Relaxed structures: AgCd2AlS4

In AgCd2AlS4, every Ag atom was replaced by Li, Na, K or Au. Each began in the structure of AgCd2AlS4, and the atoms and the lattice relaxed within its symmetry.

AgCd2AlS4 (I-42m), relaxed in AM05 (VASP):
{"group": "I-42m", "cell": {"a": 5.754, "c": 11.073}, "sites": [["Ag", "2a", 0, 0, 0], ["Al", "2b", 0, 0, 0.5], ["Cd", "4d", 0, 0.5, 0.25], ["S", "8i", 0.2306, 0.2306, 0.6152]]}

AgCd2AlS4 (I-42m), relaxed in r2SCAN+rVV10+SOC (our DFT code):
{"group": "I-42m", "cell": {"a": 5.793, "c": 10.936}, "sites": [["Ag", "2a", 0, 0, 0], ["Al", "2b", 0, 0, 0.5], ["Cd", "4d", 0, 0.5, 0.25], ["S", "8i", 0.2279, 0.2279, 0.6157]]}

LiCd2AlS4 (I-42m), relaxed in PBEsol (our DFT code):
{"group": "I-42m", "cell": {"a": 5.71, "c": 10.828}, "sites": [["Al", "2b", 0, 0, 0.5], ["Cd", "4d", 0, 0.5, 0.25], ["Li", "2a", 0, 0, 0], ["S", "8i", 0.2366, 0.2366, 0.612]]}

LiCd2AlS4 (I-42m), relaxed in AM05 (VASP):
{"group": "I-42m", "cell": {"a": 5.742, "c": 10.883}, "sites": [["Al", "2b", 0, 0, 0.5], ["Cd", "4d", 0, 0.5, 0.25], ["Li", "2a", 0, 0, 0], ["S", "8i", 0.235, 0.235, 0.6123]]}

LiCd2AlS4 (I-42m), relaxed in r2SCAN+rVV10+SOC (our DFT code):
{"group": "I-42m", "cell": {"a": 5.717, "c": 10.881}, "sites": [["Al", "2b", 0, 0, 0.5], ["Cd", "4d", 0, 0.5, 0.25], ["Li", "2a", 0, 0, 0], ["S", "8i", 0.2358, 0.2358, 0.6113]]}

LiCd2AlS4 (I-42m), relaxed in HSE06 (VASP):
{"group": "I-42m", "cell": {"a": 5.751, "c": 10.951}, "sites": [["Al", "2b", 0, 0, 0.5], ["Cd", "4d", 0, 0.5, 0.25], ["Li", "2a", 0, 0, 0], ["S", "8i", 0.2341, 0.2341, 0.6114]]}

NaCd2AlS4 (I-42m), relaxed in AM05 (VASP):
{"group": "I-42m", "cell": {"a": 6.043, "c": 10.513}, "sites": [["Al", "2b", 0, 0, 0.5], ["Cd", "4d", 0, 0.5, 0.25], ["Na", "2a", 0, 0, 0], ["S", "8i", 0.2185, 0.2185, 0.6208]]}

NaCd2AlS4 (I-42m), relaxed in r2SCAN+rVV10+SOC (our DFT code):
{"group": "I-42m", "cell": {"a": 6.078, "c": 10.236}, "sites": [["Al", "2b", 0, 0, 0.5], ["Cd", "4d", 0, 0.5, 0.25], ["Na", "2a", 0, 0, 0], ["S", "8i", 0.2194, 0.2194, 0.6195]]}

KCd2AlS4 (I-42m), relaxed in PBEsol (our DFT code):
{"group": "I-42m", "cell": {"a": 6.511, "c": 9.091}, "sites": [["Al", "2b", 0, 0, 0.5], ["Cd", "4d", 0, 0.5, 0.25], ["K", "2a", 0, 0, 0], ["S", "8i", 0.2035, 0.2035, 0.6358]]}

KCd2AlS4 (I-42m), relaxed in AM05 (VASP):
{"group": "I-42m", "cell": {"a": 6.462, "c": 9.534}, "sites": [["Al", "2b", 0, 0, 0.5], ["Cd", "4d", 0, 0.5, 0.25], ["K", "2a", 0, 0, 0], ["S", "8i", 0.2027, 0.2027, 0.6339]]}

KCd2AlS4 (I-42m), relaxed in r2SCAN+rVV10+SOC (our DFT code):
{"group": "I-42m", "cell": {"a": 6.626, "c": 8.667}, "sites": [["Al", "2b", 0, 0, 0.5], ["Cd", "4d", 0, 0.5, 0.25], ["K", "2a", 0, 0, 0], ["S", "8i", 0.2018, 0.2018, 0.6381]]}

KCd2AlS4 (I-42m), relaxed in HSE06 (VASP):
{"group": "I-42m", "cell": {"a": 6.497, "c": 9.529}, "sites": [["Al", "2b", 0, 0, 0.5], ["Cd", "4d", 0, 0.5, 0.25], ["K", "2a", 0, 0, 0], ["S", "8i", 0.2015, 0.2015, 0.6332]]}

AuCd2AlS4 (I-42m), unstable to distortion according to a learned potential, relaxed in PBEsol (our DFT code):
{"group": "I-42m", "cell": {"a": 5.682, "c": 11.138}, "sites": [["Al", "2b", 0, 0, 0.5], ["Au", "2a", 0, 0, 0], ["Cd", "4d", 0, 0.5, 0.25], ["S", "8i", 0.2331, 0.2331, 0.6148]]}

AuCd2AlS4 (I-42m), unstable to distortion according to a learned potential, relaxed in AM05 (VASP):
{"group": "I-42m", "cell": {"a": 5.7, "c": 11.182}, "sites": [["Al", "2b", 0, 0, 0.5], ["Au", "2a", 0, 0, 0], ["Cd", "4d", 0, 0.5, 0.25], ["S", "8i", 0.2329, 0.2329, 0.6143]]}

AuCd2AlS4 (I-42m), unstable to distortion according to a learned potential, relaxed in r2SCAN+rVV10+SOC (our DFT code):
{"group": "I-42m", "cell": {"a": 5.712, "c": 11.109}, "sites": [["Al", "2b", 0, 0, 0.5], ["Au", "2a", 0, 0, 0], ["Cd", "4d", 0, 0.5, 0.25], ["S", "8i", 0.2308, 0.2308, 0.6145]]}

AuCd2AlS4 (I-42m), unstable to distortion according to a learned potential, relaxed in HSE06 (VASP):
{"group": "I-42m", "cell": {"a": 5.757, "c": 11.175}, "sites": [["Al", "2b", 0, 0, 0.5], ["Au", "2a", 0, 0, 0], ["Cd", "4d", 0, 0.5, 0.25], ["S", "8i", 0.2292, 0.2292, 0.6146]]}

NaCd2AlS4 (I-42m), held on the lattice of AgCd2AlS4, relaxed in r2SCAN (our DFT code):
{"group": "I-42m", "cell": {"a": 5.818, "c": 10.998}, "sites": [["Al", "2b", 0, 0, 0.5], ["Cd", "4d", 0, 0.5, 0.25], ["Na", "2a", 0, 0, 0], ["S", "8i", 0.2214, 0.2214, 0.6187]]}

NaCd2AlS4 (I-42m), held on the lattice of AgCd2AlS4, relaxed in PBEsol (our DFT code):
{"group": "I-42m", "cell": {"a": 5.733, "c": 11.022}, "sites": [["Al", "2b", 0, 0, 0.5], ["Cd", "4d", 0, 0.5, 0.25], ["Na", "2a", 0, 0, 0], ["S", "8i", 0.2229, 0.2229, 0.6197]]}

NaCd2AlS4 (I-42m), held on the lattice of AgCd2AlS4, relaxed in AM05 (VASP):
{"group": "I-42m", "cell": {"a": 5.754, "c": 11.073}, "sites": [["Al", "2b", 0, 0, 0.5], ["Cd", "4d", 0, 0.5, 0.25], ["Na", "2a", 0, 0, 0], ["S", "8i", 0.222, 0.222, 0.6197]]}

NaCd2AlS4 (I-42m), held on the lattice of AgCd2AlS4, relaxed in r2SCAN+rVV10+SOC (our DFT code):
{"group": "I-42m", "cell": {"a": 5.793, "c": 10.935}, "sites": [["Al", "2b", 0, 0, 0.5], ["Cd", "4d", 0, 0.5, 0.25], ["Na", "2a", 0, 0, 0], ["S", "8i", 0.2223, 0.2223, 0.6186]]}

NaCd2AlS4 (I-42m), held on the lattice of AgCd2AlS4, relaxed in HSE06 (VASP):
{"group": "I-42m", "cell": {"a": 5.828, "c": 11.045}, "sites": [["Al", "2b", 0, 0, 0.5], ["Cd", "4d", 0, 0.5, 0.25], ["Na", "2a", 0, 0, 0], ["S", "8i", 0.2205, 0.2205, 0.6187]]}
